Relaxed crystal structures

Li4Cu2Te3 (P-3m1), relaxed in r2SCAN+D4:
{"group": "P-3m1", "cell": {"a": 4.44, "c": 10.865}, "sites": [["Te", "1a", 0, 0, 0], ["Te", "2d", "1/3", "2/3", 0.329], ["Cu", "2c", 0, 0, 0.2524], ["Li", "2d", "1/3", "2/3", 0.0827], ["Li", "2d", "1/3", "2/3", 0.5877]]}

Li4Cu2Te3 (P-3m1), relaxed in r2SCAN+D4:
{"group": "P-3m1", "cell": {"a": 4.44, "c": 10.995}, "sites": [["Te", "1a", 0, 0, 0], ["Te", "2d", "1/3", "2/3", 0.3426], ["Li", "2c", 0, 0, 0.2572], ["Li", "2d", "1/3", "2/3", 0.0869], ["Cu", "2d", "1/3", "2/3", 0.5848]]}

Li4Ag2Te3 (P-3m1), relaxed in r2SCAN+D4:
{"group": "P-3m1", "cell": {"a": 4.638, "c": 11.252}, "sites": [["Te", "1a", 0, 0, 0], ["Te", "2d", "1/3", "2/3", 0.3403], ["Ag", "2c", 0, 0, 0.2541], ["Li", "2d", "1/3", "2/3", 0.0878], ["Li", "2d", "1/3", "2/3", 0.5897]]}

Li2Ag4Te3 (P-3m1), relaxed in r2SCAN+D4:
{"group": "P-3m1", "cell": {"a": 4.681, "c": 11.374}, "sites": [["Te", "1a", 0, 0, 0], ["Te", "2d", "1/3", "2/3", 0.328], ["Li", "2c", 0, 0, 0.2487], ["Ag", "2d", "1/3", "2/3", 0.0779], ["Ag", "2d", "1/3", "2/3", 0.5834]]}

Li4Au2Te3 (P-3m1), relaxed in r2SCAN+D4:
{"group": "P-3m1", "cell": {"a": 4.639, "c": 10.94}, "sites": [["Te", "1a", 0, 0, 0], ["Te", "2d", "1/3", "2/3", 0.3416], ["Au", "2c", 0, 0, 0.2675], ["Li", "2d", "1/3", "2/3", 0.0857], ["Li", "2d", "1/3", "2/3", 0.5986]]}

Li6SbTe2 (P-3m1), relaxed in r2SCAN+D4:
{"group": "P-3m1", "cell": {"a": 4.507, "c": 11.623}, "sites": [["Sb", "1a", 0, 0, 0], ["Te", "2d", "1/3", "2/3", 0.3379], ["Li", "2c", 0, 0, 0.2497], ["Li", "2d", "1/3", "2/3", 0.1014], ["Li", "2d", "1/3", "2/3", 0.5801]]}

Li2Ag4Te2Se (P-3m1), relaxed in r2SCAN+D4:
{"group": "P-3m1", "cell": {"a": 4.559, "c": 11.479}, "sites": [["Se", "1a", 0, 0, 0], ["Te", "2d", "1/3", "2/3", 0.3215], ["Ag", "2c", 0, 0, 0.2366], ["Li", "2d", "1/3", "2/3", 0.0727], ["Ag", "2d", "1/3", "2/3", 0.5676]]}

Li4Ag2PoTe2 (P-3m1), relaxed in r2SCAN+D4:
{"group": "P-3m1", "cell": {"a": 4.669, "c": 11.603}, "sites": [["Po", "1a", 0, 0, 0], ["Te", "2d", "1/3", "2/3", 0.3416], ["Li", "2c", 0, 0, 0.2506], ["Ag", "2d", "1/3", "2/3", 0.0998], ["Li", "2d", "1/3", "2/3", 0.5861]]}

Li4Ag2PoTe2 (P-3m1), relaxed in r2SCAN+D4:
{"group": "P-3m1", "cell": {"a": 4.681, "c": 11.33}, "sites": [["Po", "1a", 0, 0, 0], ["Te", "2d", "1/3", "2/3", 0.3423], ["Ag", "2c", 0, 0, 0.2613], ["Li", "2d", "1/3", "2/3", 0.0923], ["Li", "2d", "1/3", "2/3", 0.5898]]}

Li2Ag4Te3 (P21/c), relaxed in r2SCAN+D4:
{"group": "P2_1/c", "cell": {"a": 24.612, "b": 4.433, "c": 8.737, "beta": 123.2}, "sites": [["Ag", "4e", 0.0076, 0.1218, 0.3655], ["Li", "4e", 0.3368, 0.1856, 0.3711], ["Li", "4e", 0.6675, 0.1846, 0.3744], ["Ag", "4e", 0.1146, 0.8196, 0.9948], ["Ag", "4e", 0.4498, 0.8433, 1.0112], ["Ag", "4e", 0.7816, 0.8625, 1.0081], ["Te", "4e", 0.0918, 0.1472, 0.2343], ["Te", "4e", 0.4176, 0.1627, 0.2439], ["Te", "4e", 0.7487, 0.1606, 0.2478]]}

Li2Ag4Te3 (P3m1), relaxed in r2SCAN+D4:
{"group": "P3m1", "cell": {"a": 4.657, "c": 11.47}, "sites": [["Te", "1a", 0, 0, 0], ["Te", "1b", "1/3", "2/3", 0.3462], ["Te", "1c", "2/3", "1/3", 0.6732], ["Ag", "1a", 0, 0, 0.2493], ["Ag", "1b", "1/3", "2/3", 0.5957], ["Ag", "1c", "2/3", "1/3", 0.9214], ["Ag", "1b", "1/3", "2/3", 0.0969], ["Li", "1a", 0, 0, 0.7545], ["Li", "1c", "2/3", "1/3", 0.4222]]}
